Relaxed structures: P4/nmm BiOBr(001) on Pnma Sb2S3(101)

4 cells of BiOBr(001) on 1 of Sb2S3(101), with [100] along [010]; the film is strained by +2.1% and −2.2% in the plane and +0.6% along its normal. The learned potential PET-MAD placed the film on the substrate, for up to three pairs of terminations. DFT then relaxed up to 6 Å on each side of the interface, with the rest of the substrate held and the rest of the film rigid, and the same atoms of each slab alone.

The interface (24 Bi, 24 Br, 24 O, 36 S and 24 Sb atoms), relaxed in r2SCAN+rVV10:
132
Lattice="3.8389 0 0 0 16.0262 0 0 0 64" pbc="T T F"
S 2.878 14.323 7.577
S 0.963 11.507 8.897
Sb 0.959 13.998 9.154
S 0.954 8.05 9.295
Sb 2.872 6.458 9.648
Sb 2.887 10.725 10.588
S 0.957 4.126 10.665
Sb 2.879 2.115 11.148
S 2.88 12.975 11.548
S 0.958 0.448 11.933
S 2.874 6.793 12.108
S 0.963 10.221 12.674
Sb 0.95 5.087 12.927
S 2.881 3.066 13.405
Sb 0.956 12.537 13.507
Sb 0.96 0.814 14.444
S 2.879 15.173 14.582
Sb 2.879 9.296 14.903
S 2.879 11.801 15.229
S 2.879 6.206 15.555
S 0.96 9.19 16.573
S 0.96 3.594 16.899
Sb 0.96 6.1 17.225
S 0.96 0.222 17.546
Sb 2.879 14.581 17.684
Sb 2.879 2.832 18.608
S 0.96 12.333 18.691
Sb 2.879 10.304 19.16
S 2.879 5.137 19.493
S 0.96 8.61 19.956
S 2.879 14.956 20.183
S 0.96 2.402 20.646
Sb 0.96 13.263 20.979
S 2.879 11.233 21.448
Sb 0.96 4.708 21.531
Sb 0.96 8.985 22.455
S 2.879 7.317 22.594
Sb 2.879 1.44 22.914
S 2.879 3.946 23.24
S 2.879 14.377 23.567
S 0.96 1.334 24.584
S 0.96 11.765 24.911
Sb 0.96 14.271 25.237
S 0.96 8.393 25.557
Sb 2.879 6.726 25.696
Sb 2.881 11.003 26.606
S 0.958 4.427 26.79
Sb 2.882 2.416 27.276
S 2.883 13.284 27.54
S 0.958 0.718 28.116
S 2.877 7.064 28.207
S 0.964 10.522 28.548
Sb 0.956 5.393 29.041
S 2.878 3.391 29.536
Sb 0.962 12.742 29.603
Sb 0.957 1.021 30.591
Sb 2.89 9.375 30.688
S 2.876 15.44 30.855
S 2.884 11.853 31.25
S 0.974 8.678 32.157
Br 2.936 2.437 34.324
Br 2.931 6.421 34.401
Br 2.939 14.46 34.434
Br 2.931 10.541 34.533
Bi 1.017 0.452 35.995
Bi 1.017 4.478 35.969
Bi 1.016 8.49 35.969
Bi 1.017 12.492 36.018
O 1.017 2.462 37.195
O 2.936 4.463 37.236
O 1.017 6.462 37.192
O 2.935 8.465 37.242
O 1.016 10.466 37.229
O 1.018 14.507 37.235
O 2.936 0.47 37.251
O 2.936 12.491 37.299
Bi 2.936 2.471 38.464
Bi 2.936 6.473 38.458
Bi 2.936 10.474 38.486
Bi 2.937 14.491 38.5
Br 1.017 0.463 40.029
Br 1.017 4.469 40.029
Br 1.017 8.476 40.029
Br 1.017 12.482 40.029
Br 2.939 2.465 42.61
Br 2.939 6.471 42.61
Br 2.939 10.478 42.61
Br 2.939 14.484 42.61
Bi 1.02 0.462 44.163
Bi 1.02 4.468 44.163
Bi 1.02 8.475 44.163
Bi 1.02 12.481 44.163
O 2.939 0.463 45.437
O 1.017 2.464 45.395
O 2.939 4.469 45.437
O 1.017 6.471 45.395
O 2.939 8.476 45.437
O 1.017 10.477 45.395
O 2.939 12.482 45.437
O 1.017 14.484 45.395
Bi 2.937 2.466 46.669
Bi 2.937 6.473 46.669
Bi 2.937 10.479 46.669
Bi 2.937 14.486 46.669
Br 1.017 0.463 48.223
Br 1.017 4.469 48.223
Br 1.017 8.476 48.223
Br 1.017 12.482 48.223
Br 2.939 2.465 50.803
Br 2.939 6.471 50.803
Br 2.939 10.478 50.803
Br 2.939 14.484 50.803
Bi 1.02 0.465 52.346
Bi 1.02 4.472 52.346
Bi 1.02 8.478 52.346
Bi 1.02 12.485 52.346
O 2.941 0.464 53.619
O 1.021 2.466 53.572
O 2.941 4.47 53.619
O 1.021 6.472 53.572
O 2.941 8.476 53.619
O 1.021 10.479 53.572
O 2.941 12.483 53.619
O 1.021 14.486 53.572
Bi 2.938 2.462 54.838
Bi 2.938 6.468 54.838
Bi 2.938 10.475 54.838
Bi 2.938 14.481 54.838
Br 1.02 0.465 56.434
Br 1.02 4.471 56.434
Br 1.02 8.478 56.434
Br 1.02 12.484 56.434

The strained slab of P4/nmm BiOBr(001) alone (24 Bi, 24 Br and 24 O atoms), relaxed in r2SCAN+rVV10:
72
Lattice="3.8389 0 0 0 16.0262 0 0 0 35.84" pbc="T T F"
Br 2.938 2.468 6.907
Br 2.938 6.475 6.907
Br 2.938 10.481 6.907
Br 2.938 14.488 6.907
Bi 1.018 0.462 8.5
Bi 1.018 4.468 8.5
Bi 1.018 8.475 8.5
Bi 1.018 12.481 8.5
O 1.02 2.468 9.719
O 1.02 6.474 9.719
O 1.02 10.481 9.719
O 1.02 14.488 9.719
O 2.94 0.462 9.767
O 2.94 4.468 9.767
O 2.94 8.475 9.767
O 2.94 12.481 9.767
Bi 2.94 2.468 10.99
Bi 2.94 6.474 10.99
Bi 2.94 10.481 10.99
Bi 2.94 14.488 10.99
Br 1.021 0.461 12.529
Br 1.021 4.468 12.529
Br 1.021 8.474 12.529
Br 1.021 12.481 12.529
Br 2.943 2.463 15.11
Br 2.943 6.47 15.11
Br 2.943 10.476 15.11
Br 2.943 14.483 15.11
Bi 1.024 0.46 16.663
Bi 1.024 4.467 16.663
Bi 1.024 8.473 16.663
Bi 1.024 12.48 16.663
O 2.943 0.461 17.937
O 1.021 2.463 17.895
O 2.943 4.468 17.937
O 1.021 6.469 17.895
O 2.943 8.474 17.937
O 1.021 10.476 17.895
O 2.943 12.481 17.937
O 1.021 14.482 17.895
Bi 2.941 2.465 19.169
Bi 2.941 6.471 19.169
Bi 2.941 10.478 19.169
Bi 2.941 14.484 19.169
Br 1.021 0.461 20.722
Br 1.021 4.468 20.722
Br 1.021 8.474 20.722
Br 1.021 12.481 20.722
Br 2.943 2.463 23.303
Br 2.943 6.47 23.303
Br 2.943 10.476 23.303
Br 2.943 14.483 23.303
Bi 1.024 0.464 24.846
Bi 1.024 4.47 24.846
Bi 1.024 8.477 24.846
Bi 1.024 12.483 24.846
O 2.945 0.462 26.119
O 1.025 2.465 26.072
O 2.945 4.469 26.119
O 1.025 6.471 26.072
O 2.945 8.475 26.119
O 1.025 10.477 26.072
O 2.945 12.482 26.119
O 1.025 14.484 26.072
Bi 2.942 2.46 27.337
Bi 2.942 6.467 27.337
Bi 2.942 10.473 27.337
Bi 2.942 14.48 27.337
Br 1.024 0.463 28.933
Br 1.024 4.47 28.933
Br 1.024 8.476 28.933
Br 1.024 12.483 28.933
